Relaxed structures from a DFT study of Ti(CH3)Cp adsorbed on Si-terminated TiSi(210) (axes b < c < a)

They can include metastable forms and reference structures, such as a clean host or a free molecule. Learned potentials proposed many of the starting structures, and made any amorphous part.

A slab (C6H8Si32Ti33), relaxed in rev-vdW-DF2 with the first 36 atoms held:
79
Lattice="10.9641 0 0 -4.5495 8.8918 0 0 0 25" pbc="T T F"
Si -0.157 1.901 6
Si 4.657 3.206 6
Si -2.432 6.347 6
Si 2.382 7.652 6
Ti 2.087 3.151 6.142
Ti 6.984 4.295 6.142
Ti -0.188 7.597 6.142
Ti 4.709 8.741 6.142
Ti 1.447 0.019 6.636
Ti 6.344 1.162 6.636
Ti -0.828 4.465 6.636
Ti 4.069 5.608 6.636
Si 3.774 1.107 6.778
Si 8.588 2.413 6.778
Si 1.499 5.553 6.778
Si 6.313 6.859 6.778
Si 8.401 0.67 8.426
Si 2.251 1.975 8.426
Si 6.126 5.116 8.426
Si -0.024 6.421 8.426
Ti -0.319 1.92 8.568
Ti 4.578 3.064 8.568
Ti -2.594 6.366 8.568
Ti 2.303 7.51 8.568
Ti 7.73 3.234 9.062
Ti 1.663 4.377 9.062
Ti 5.455 7.68 9.062
Ti -0.612 8.823 9.062
Si 6.182 1.181 9.204
Si -0.907 4.322 9.204
Si 3.907 5.627 9.204
Si -3.182 8.768 9.204
Si -0.155 0.744 10.852
Si 3.72 3.885 10.852
Si -2.43 5.19 10.852
Si 1.445 8.331 10.852
Ti 8.232 0.687 11.037
Ti 2.188 1.811 11.014
Ti 5.958 5.133 11.035
Ti -0.123 6.291 11.02
Ti 5.32 1.992 11.512
Ti -0.752 3.153 11.51
Ti 3.054 6.459 11.509
Ti -3.007 7.587 11.501
Si 7.622 3.126 11.623
Si 1.509 4.403 11.615
Si 5.36 7.572 11.615
Si -0.75 8.798 11.682
Si 1.281 2.68 13.244
Ti -0.19 0.59 13.371
Ti 3.564 3.858 13.371
Ti -2.469 5.037 13.357
Ti 1.351 8.338 13.359
Si 6.179 3.893 13.514
Si -0.934 7.142 13.53
Si 3.927 8.346 13.518
Ti 7.856 1.877 13.755
Ti 5.607 6.331 13.75
Ti 2.898 0.866 13.883
Ti 0.699 5.199 13.924
Si -3.188 7.555 14.15
Si 5.265 1.798 14.171
Si -0.906 3.105 14.231
Si 3.012 6.25 14.175
Ti 1.399 3.018 15.667
H 0.214 5.936 15.81
H 3.112 0.329 16.007
C 0.722 5.041 16.271
C 2.522 1.133 16.492
H 0.478 0.221 16.632
C 1.17 1.002 16.938
H -0.065 4.637 16.936
H 1.517 5.477 16.895
H 4.103 2.631 17.023
C 3.082 2.276 17.145
C 0.89 2.075 17.81
C 2.072 2.861 17.944
H -0.07 2.28 18.278
H 2.173 3.761 18.544

A slab (C6H8Si32Ti33, net moment 0.1 μB), relaxed in rev-vdW-DF2 with the first 36 atoms held:
79
Lattice="10.9641 0 0 -4.5495 8.8918 0 0 0 25" pbc="T T F"
Si -0.157 1.901 6
Si 4.657 3.206 6
Si -2.432 6.347 6
Si 2.382 7.652 6
Ti 2.087 3.151 6.142
Ti 6.984 4.295 6.142
Ti -0.188 7.597 6.142
Ti 4.709 8.741 6.142
Ti 1.447 0.019 6.636
Ti 6.344 1.162 6.636
Ti -0.828 4.465 6.636
Ti 4.069 5.608 6.636
Si 3.774 1.107 6.778
Si 8.588 2.413 6.778
Si 1.499 5.553 6.778
Si 6.313 6.859 6.778
Si 8.401 0.67 8.426
Si 2.251 1.975 8.426
Si 6.126 5.116 8.426
Si -0.024 6.421 8.426
Ti -0.319 1.92 8.568
Ti 4.578 3.064 8.568
Ti -2.594 6.366 8.568
Ti 2.303 7.51 8.568
Ti 7.73 3.234 9.062
Ti 1.663 4.377 9.062
Ti 5.455 7.68 9.062
Ti -0.612 8.823 9.062
Si 6.182 1.181 9.204
Si -0.907 4.322 9.204
Si 3.907 5.627 9.204
Si -3.182 8.768 9.204
Si -0.155 0.744 10.852
Si 3.72 3.885 10.852
Si -2.43 5.19 10.852
Si 1.445 8.331 10.852
Ti 8.23 0.719 11.005
Ti 2.17 1.825 11.033
Ti 5.963 5.113 11.039
Ti -0.105 6.272 11.033
Ti 5.327 2.01 11.501
Ti -0.75 3.143 11.513
Ti 3.046 6.44 11.509
Ti -3.007 7.585 11.496
Si 1.513 4.35 11.621
Si 5.381 7.542 11.608
Si -0.755 8.804 11.609
Si 7.631 3.131 11.7
Si 3.858 8.377 13.241
Ti -0.252 0.619 13.372
Ti 3.576 3.955 13.36
Ti -2.472 5.094 13.366
Ti 1.297 8.399 13.367
Si 1.297 2.727 13.514
Si -0.956 7.182 13.503
Si 6.18 3.957 13.558
Ti 2.927 0.831 13.745
Ti 0.639 5.261 13.758
Ti 5.547 6.424 13.874
Ti 7.871 1.829 13.961
Si 5.174 1.88 14.148
Si -3.185 7.648 14.133
Si -0.934 3.2 14.186
Si 2.915 6.357 14.216
Ti 4.08 8.32 15.701
H 7.361 2.372 15.879
H 6.07 5.875 15.981
C 7.807 1.416 16.277
C 5.463 6.64 16.509
H -4.028 8.311 16.805
H 6.966 0.999 16.869
H 8.576 1.776 16.977
H 3.563 5.534 16.958
C 5.974 7.868 17.046
C 4.19 6.405 17.121
C 5.005 8.397 17.924
C 3.899 7.503 17.961
H 9.631 0.444 18.465
H 2.981 7.645 18.529

A slab (C6H8Si32Ti33), relaxed in rev-vdW-DF2 with the first 36 atoms held:
79
Lattice="10.9641 0 0 -4.5495 8.8918 0 0 0 25" pbc="T T F"
Si -0.157 1.901 6
Si 4.657 3.206 6
Si -2.432 6.347 6
Si 2.382 7.652 6
Ti 2.087 3.151 6.142
Ti 6.984 4.295 6.142
Ti -0.188 7.597 6.142
Ti 4.709 8.741 6.142
Ti 1.447 0.019 6.636
Ti 6.344 1.162 6.636
Ti -0.828 4.465 6.636
Ti 4.069 5.608 6.636
Si 3.774 1.107 6.778
Si 8.588 2.413 6.778
Si 1.499 5.553 6.778
Si 6.313 6.859 6.778
Si 8.401 0.67 8.426
Si 2.251 1.975 8.426
Si 6.126 5.116 8.426
Si -0.024 6.421 8.426
Ti -0.319 1.92 8.568
Ti 4.578 3.064 8.568
Ti -2.594 6.366 8.568
Ti 2.303 7.51 8.568
Ti 7.73 3.234 9.062
Ti 1.663 4.377 9.062
Ti 5.455 7.68 9.062
Ti -0.612 8.823 9.062
Si 6.182 1.181 9.204
Si -0.907 4.322 9.204
Si 3.907 5.627 9.204
Si -3.182 8.768 9.204
Si -0.155 0.744 10.852
Si 3.72 3.885 10.852
Si -2.43 5.19 10.852
Si 1.445 8.331 10.852
Ti 8.23 0.719 11.005
Ti 2.17 1.825 11.033
Ti 5.962 5.113 11.039
Ti -0.105 6.272 11.033
Ti 5.327 2.011 11.501
Ti -0.751 3.143 11.513
Ti 3.046 6.44 11.508
Ti -3.007 7.585 11.497
Si 1.512 4.35 11.621
Si 5.38 7.542 11.609
Si -0.755 8.804 11.609
Si 7.63 3.131 11.7
Si 3.857 8.377 13.241
Ti -0.252 0.619 13.372
Ti 3.576 3.954 13.36
Ti -2.472 5.095 13.366
Ti 1.296 8.399 13.367
Si 1.296 2.727 13.514
Si -0.956 7.182 13.503
Si 6.18 3.958 13.559
Ti 2.927 0.831 13.745
Ti 0.638 5.261 13.757
Ti 5.546 6.425 13.875
Ti 7.87 1.829 13.961
Si 5.173 1.88 14.147
Si -3.185 7.649 14.134
Si -0.935 3.2 14.187
Si 2.913 6.356 14.214
Ti 4.066 8.317 15.702
H 7.355 2.372 15.876
H 6.093 5.901 15.979
C 7.802 1.418 16.278
C 5.467 6.651 16.507
H -4.057 8.348 16.823
H 6.962 1.005 16.873
H 3.586 5.506 16.935
H 8.571 1.781 16.977
C 4.196 6.388 17.108
C 5.952 7.885 17.056
C 4.968 8.388 17.932
C 3.878 7.474 17.954
H 9.573 0.432 18.483
H 2.954 7.595 18.517

A slab (C6H8Si32Ti33, net moment 0.5 μB), relaxed in rev-vdW-DF2 with the first 36 atoms held:
79
Lattice="10.9641 0 0 -4.5495 8.8918 0 0 0 25" pbc="T T F"
Si -0.157 1.901 6
Si 4.657 3.206 6
Si -2.432 6.347 6
Si 2.382 7.652 6
Ti 2.087 3.151 6.142
Ti 6.984 4.295 6.142
Ti -0.188 7.597 6.142
Ti 4.709 8.741 6.142
Ti 1.447 0.019 6.636
Ti 6.344 1.162 6.636
Ti -0.828 4.465 6.636
Ti 4.069 5.608 6.636
Si 3.774 1.107 6.778
Si 8.588 2.413 6.778
Si 1.499 5.553 6.778
Si 6.313 6.859 6.778
Si 8.401 0.67 8.426
Si 2.251 1.975 8.426
Si 6.126 5.116 8.426
Si -0.024 6.421 8.426
Ti -0.319 1.92 8.568
Ti 4.578 3.064 8.568
Ti -2.594 6.366 8.568
Ti 2.303 7.51 8.568
Ti 7.73 3.234 9.062
Ti 1.663 4.377 9.062
Ti 5.455 7.68 9.062
Ti -0.612 8.823 9.062
Si 6.182 1.181 9.204
Si -0.907 4.322 9.204
Si 3.907 5.627 9.204
Si -3.182 8.768 9.204
Si -0.155 0.744 10.852
Si 3.72 3.885 10.852
Si -2.43 5.19 10.852
Si 1.445 8.331 10.852
Ti 8.224 0.695 11.034
Ti 2.168 1.832 11.04
Ti -0.1 6.266 11.023
Ti 5.961 5.13 11.061
Ti 5.33 2.003 11.535
Ti -0.734 3.149 11.504
Ti 3.057 6.452 11.543
Ti -3.028 7.589 11.506
Si 1.53 4.356 11.636
Si 5.359 7.579 11.622
Si -0.772 8.808 11.604
Si 7.64 3.118 11.692
Ti -0.196 0.636 13.342
Ti 1.295 8.352 13.258
Ti 3.598 3.949 13.383
Ti -2.49 5.097 13.357
Si 1.334 2.73 13.534
Si -0.982 7.168 13.459
Si 3.902 8.378 13.462
Si 6.196 3.925 13.555
Ti 2.97 0.812 13.78
Ti 0.687 5.313 13.776
Ti 5.597 6.367 13.78
Ti 7.88 1.875 14.004
Si -0.894 3.252 14.145
Si 5.251 1.821 14.233
Si -3.202 7.637 14.194
Si 2.977 6.352 14.294
H 8.988 1.629 15.749
Ti 1.834 8.765 15.752
C 8.094 1.152 16.244
H -0.073 6.357 16.462
H -1.25 8.76 16.454
H 8.577 0.259 16.696
C 0.334 7.26 16.916
C -0.284 8.534 16.905
H 7.813 1.845 17.053
C 5.09 0.542 17.633
C 1.546 7.365 17.651
H 4.89 1.599 17.796
H 2.249 6.557 17.839
C 1.664 8.707 18.106
H 7.026 0.214 18.706
